Relaxed structures from a DFT study of the etch step (*Ge)(*Si)(*SiF)SiF + HF(g) → (*Ge)(*Si)SiF2 + *SiHF (HF breaking the Si-Si dimer bond; Ge in place of one of the site's Si neighbours) on Si(100)-(2×1), with one F on each dimer atom

They can include metastable forms and reference structures, such as a clean host or a free molecule. Learned potentials proposed many of the starting structures, and made any amorphous part.

A slab (F9GeH17Si55), relaxed in r2SCAN+rVV10 with the first 32 atoms held:
82
Lattice="10.8715 0 0 0 10.8715 0 0 0 25" pbc="T T F"
H 0.806 0.806 6.004
H 6.24 0.804 6
H 1.912 1.912 6.004
H 7.35 1.914 6
H 3.523 3.523 6.004
H 8.957 3.522 6
H 4.63 4.63 6.004
H 10.068 4.632 6
H 0.804 6.24 6
H 6.241 6.241 6.004
H 1.914 7.35 6
H 7.348 7.348 6.004
H 3.522 8.957 6
H 8.959 8.959 6.004
H 4.632 10.068 6
H 10.066 10.066 6.004
Si 0 0 6.927
Si 5.436 0 6.927
Si 2.718 2.718 6.927
Si 8.154 2.718 6.927
Si 0 5.436 6.927
Si 5.436 5.436 6.927
Si 2.718 8.154 6.927
Si 8.154 8.154 6.927
Si 4.077 1.359 8.286
Si 9.513 1.359 8.286
Si 1.359 4.077 8.286
Si 6.795 4.077 8.286
Si 4.077 6.795 8.286
Si 9.513 6.795 8.286
Si 1.359 9.513 8.286
Si 6.795 9.513 8.286
Si 8.134 0.022 9.642
Si 5.456 2.7 9.644
Si 10.852 2.737 9.643
Si 8.168 5.417 9.641
Si 2.701 5.454 9.644
Si 0.023 8.135 9.641
Si 5.414 8.173 9.643
Si 2.738 10.848 9.642
Si 1.361 1.355 10.927
Si 4.081 4.079 10.937
Si 6.79 6.794 10.932
Si 9.516 9.516 10.925
Si 6.794 1.36 11.072
Si 9.506 4.077 11.063
Si 1.364 6.797 11.067
Si 4.076 9.509 11.073
Si 2.725 2.707 12.248
Si 8.151 8.162 12.244
Si 5.434 5.44 12.274
Si 0.003 10.87 12.258
Si 10.853 5.452 12.438
Si 8.151 2.722 12.465
Si 2.725 8.145 12.473
Si 5.437 10.868 12.461
Si 9.561 1.295 13.725
Si 4.016 1.405 13.726
Ge 1.397 4.029 13.745
Si 6.743 4.139 13.742
Si 9.448 6.859 13.707
Si 6.851 9.45 13.721
Si 1.303 9.561 13.728
Si 4.146 6.744 13.762
Si 2.213 0.49 14.935
Si 0.485 2.182 14.949
Si 4.924 3.216 14.918
Si 7.672 5.941 14.947
Si 10.362 8.653 14.924
Si 8.65 10.364 14.923
Si 3.229 4.942 14.963
Si 5.958 7.66 14.96
F 2.617 0.104 16.437
F 5.326 2.806 16.437
F 8.191 5.524 16.404
F 5.569 8.133 16.436
F 10.745 8.256 16.428
F 8.258 10.761 16.427
F 0.099 2.562 16.456
F 2.758 5.29 16.45
F 5.5 5.394 17.059
H 5.613 4.528 17.379

A slab (F9GeH17Si55), relaxed in r2SCAN+rVV10 with the first 32 atoms held:
82
Lattice="10.8715 0 0 0 10.8715 0 0 0 25" pbc="T T F"
H 0.806 0.806 6.004
H 6.24 0.804 6
H 1.912 1.912 6.004
H 7.35 1.914 6
H 3.523 3.523 6.004
H 8.957 3.522 6
H 4.63 4.63 6.004
H 10.068 4.632 6
H 0.804 6.24 6
H 6.241 6.241 6.004
H 1.914 7.35 6
H 7.348 7.348 6.004
H 3.522 8.957 6
H 8.959 8.959 6.004
H 4.632 10.068 6
H 10.066 10.066 6.004
Si 0 0 6.927
Si 5.436 0 6.927
Si 2.718 2.718 6.927
Si 8.154 2.718 6.927
Si 0 5.436 6.927
Si 5.436 5.436 6.927
Si 2.718 8.154 6.927
Si 8.154 8.154 6.927
Si 4.077 1.359 8.286
Si 9.513 1.359 8.286
Si 1.359 4.077 8.286
Si 6.795 4.077 8.286
Si 4.077 6.795 8.286
Si 9.513 6.795 8.286
Si 1.359 9.513 8.286
Si 6.795 9.513 8.286
Si 8.135 0.02 9.644
Si 5.456 2.697 9.642
Si 10.854 2.736 9.644
Si 8.173 5.416 9.639
Si 2.699 5.455 9.643
Si 0.019 8.137 9.642
Si 5.413 8.175 9.643
Si 2.736 10.852 9.644
Si 1.359 1.356 10.936
Si 4.079 4.075 10.929
Si 6.795 6.795 10.925
Si 9.516 9.516 10.934
Si 6.793 1.357 11.07
Si 9.51 4.077 11.064
Si 1.362 6.801 11.064
Si 4.071 9.512 11.072
Si 2.726 2.712 12.255
Si 5.441 5.433 12.252
Si 8.145 8.161 12.253
Si 0.009 10.863 12.271
Si 10.856 5.456 12.441
Si 5.431 0 12.464
Si 8.156 2.715 12.459
Si 2.714 8.154 12.469
Si 9.561 1.294 13.728
Si 4.015 1.412 13.734
Si 6.743 4.129 13.723
Si 4.147 6.747 13.718
Si 9.45 6.859 13.714
Si 6.843 9.457 13.73
Ge 1.395 4.033 13.761
Si 1.303 9.557 13.754
Si 4.946 3.213 14.936
Si 3.262 4.948 14.927
Si 7.657 5.935 14.92
Si 5.948 7.643 14.932
Si 10.355 8.652 14.94
Si 8.647 10.365 14.931
Si 2.217 0.492 14.951
Si 0.485 2.178 14.957
F 2.656 8.04 16.035
F 5.336 2.828 16.442
F 2.881 5.395 16.444
F 8.055 5.546 16.423
F 8.257 10.76 16.434
F 2.619 0.149 16.461
F 0.098 2.566 16.462
F 5.585 8 16.451
F 10.682 8.239 16.454
H 2.638 7.281 16.575

A slab (F9GeH17Si55), relaxed in r2SCAN+rVV10 with the first 32 atoms held:
82
Lattice="10.8715 0 0 0 10.8715 0 0 0 25" pbc="T T F"
H 0.806 0.806 6.004
H 6.24 0.804 6
H 1.912 1.912 6.004
H 7.35 1.914 6
H 3.523 3.523 6.004
H 8.958 3.522 6
H 4.63 4.63 6.004
H 10.068 4.632 6
H 0.804 6.24 6
H 6.241 6.241 6.004
H 7.348 7.348 6.004
H 1.914 7.35 6
H 3.522 8.958 6
H 8.959 8.959 6.004
H 4.632 10.068 6
H 10.066 10.066 6.004
Si 0 0 6.927
Si 5.436 0 6.927
Si 2.718 2.718 6.927
Si 8.154 2.718 6.927
Si 0 5.436 6.927
Si 5.436 5.436 6.927
Si 2.718 8.154 6.927
Si 8.154 8.154 6.927
Si 4.077 1.359 8.286
Si 9.513 1.359 8.286
Si 1.359 4.077 8.286
Si 6.795 4.077 8.286
Si 4.077 6.795 8.286
Si 9.513 6.795 8.286
Si 1.359 9.513 8.286
Si 6.795 9.513 8.286
Si 8.136 0.019 9.647
Si 5.461 2.694 9.643
Si 10.866 2.731 9.644
Si 8.16 5.421 9.64
Si 2.695 5.458 9.642
Si 0.017 8.138 9.643
Si 5.423 8.16 9.642
Si 2.731 10.866 9.64
Si 4.077 4.076 10.921
Si 9.514 9.514 10.94
Si 1.377 1.373 10.963
Si 9.507 4.075 11.034
Si 6.781 6.778 10.961
Si 4.08 9.518 11.031
Si 6.797 1.358 11.076
Si 1.355 6.797 11.066
Si 0.008 0.004 12.271
Si 2.758 2.739 12.289
Si 5.408 5.402 12.291
Si 8.147 8.152 12.266
Si 8.174 2.729 12.447
Si 10.832 5.44 12.424
Si 2.724 8.182 12.425
Si 5.427 10.85 12.441
Si 9.56 1.297 13.735
Si 4.028 1.387 13.725
Si 6.758 4.126 13.731
Si 4.151 6.799 13.7
Si 9.456 6.85 13.728
Si 6.855 9.467 13.731
Si 1.306 9.555 13.731
Ge 1.369 4.023 13.752
Si 2.223 0.477 14.941
Si 7.658 5.94 14.938
Si 5.955 7.669 14.94
Si 10.365 8.656 14.927
Si 8.668 10.355 14.93
Si 0.484 2.166 14.969
Si 2.665 5.56 15.009
Si 5.549 2.596 15.052
F 6.654 1.497 15.482
F 1.629 6.598 15.641
F 3.381 4.864 16.246
H 4.999 3.138 16.309
F 2.639 0.095 16.441
F 8.037 5.541 16.443
F 5.538 8.04 16.441
F 0.11 2.558 16.476
F 10.659 8.356 16.469
F 8.387 10.635 16.479
